Relaxed crystal structures

MoNi9Zn2 (P4/mmm), relaxed in r2SCAN:
{"group": "P4/mmm", "cell": {"a": 3.557, "c": 10.6}, "sites": [["Mo", "1a", 0, 0, 0], ["Ni", "1c", 0.5, 0.5, 0], ["Ni", "2e", 0, 0.5, 0.5], ["Ni", "2h", 0.5, 0.5, 0.3348], ["Ni", "4i", 0, 0.5, 0.1669], ["Zn", "2g", 0, 0, 0.3365]]}

La2MgNi9 (R3m), relaxed in r2SCAN:
{"group": "R3m", "cell": {"a": 4.972, "c": 24.035}, "sites": [["La", "3a", 0, 0, 0], ["La", "3a", 0, 0, 0.1464], ["Mg", "3a", 0, 0, 0.2805], ["Ni", "3a", 0, 0, 0.4742], ["Ni", "3a", 0, 0, 0.6404], ["Ni", "3a", 0, 0, 0.8084], ["Ni", "9b", 0.1659, 0.8341, 0.3928], ["Ni", "9b", 0.1661, 0.8339, 0.558]]}

Lu2MgNi9 (R3m), relaxed in r2SCAN:
{"group": "R3m", "cell": {"a": 4.822, "c": 23.607}, "sites": [["Lu", "3a", 0, 0, 0], ["Lu", "3a", 0, 0, 0.1468], ["Mg", "3a", 0, 0, 0.2825], ["Ni", "3a", 0, 0, 0.4758], ["Ni", "3a", 0, 0, 0.6423], ["Ni", "3a", 0, 0, 0.8089], ["Ni", "9b", 0.1654, 0.8346, 0.3933], ["Ni", "9b", 0.1673, 0.8327, 0.5591]]}

U2ScNi9 (R3m), relaxed in r2SCAN:
{"group": "R3m", "cell": {"a": 4.851, "c": 23.879}, "sites": [["U", "3a", 0, 0, 0], ["U", "3a", 0, 0, 0.1432], ["Sc", "3a", 0, 0, 0.28], ["Ni", "3a", 0, 0, 0.4749], ["Ni", "3a", 0, 0, 0.6411], ["Ni", "3a", 0, 0, 0.8083], ["Ni", "9b", 0.1653, 0.8347, 0.3906], ["Ni", "9b", 0.1677, 0.8323, 0.5591]]}

U2ScNi9 (R3m), no spin, relaxed in r2SCAN:
{"group": "R3m", "cell": {"a": 4.81, "c": 23.724}, "sites": [["U", "3a", 0, 0, 0], ["U", "3a", 0, 0, 0.5152], ["Sc", "3a", 0, 0, 0.1276], ["Ni", "3a", 0, 0, 0.6335], ["Ni", "3a", 0, 0, 0.3181], ["Ni", "3a", 0, 0, 0.8177], ["Ni", "9b", 0.5011, 0.4989, 0.0678], ["Ni", "9b", 0.5014, 0.4986, 0.569]]}

LaGd2Ni9 (R-3m), relaxed in r2SCAN:
{"group": "R-3m", "cell": {"a": 4.993, "c": 24.244}, "sites": [["La", "3a", 0, 0, 0], ["Gd", "6c", 0, 0, 0.1395], ["Ni", "3b", 0, 0, 0.5], ["Ni", "6c", 0, 0, 0.3329], ["Ni", "18h", 0.1663, 0.8337, 0.251]]}

USc2Ni9 (R-3m), relaxed in r2SCAN:
{"group": "R-3m", "cell": {"a": 4.815, "c": 23.675}, "sites": [["U", "3a", 0, 0, 0], ["Sc", "6c", 0, 0, 0.1415], ["Ni", "3b", 0, 0, 0.5], ["Ni", "6c", 0, 0, 0.3336], ["Ni", "18h", 0.1653, 0.8347, 0.2486]]}

Lu2ScNi9 (R3m), relaxed in r2SCAN:
{"group": "R3m", "cell": {"a": 4.839, "c": 23.67}, "sites": [["Lu", "3a", 0, 0, 0], ["Lu", "3a", 0, 0, 0.141], ["Sc", "3a", 0, 0, 0.2791], ["Ni", "3a", 0, 0, 0.4745], ["Ni", "3a", 0, 0, 0.6407], ["Ni", "3a", 0, 0, 0.8073], ["Ni", "9b", 0.1652, 0.8348, 0.3914], ["Ni", "9b", 0.1679, 0.8321, 0.5572]]}
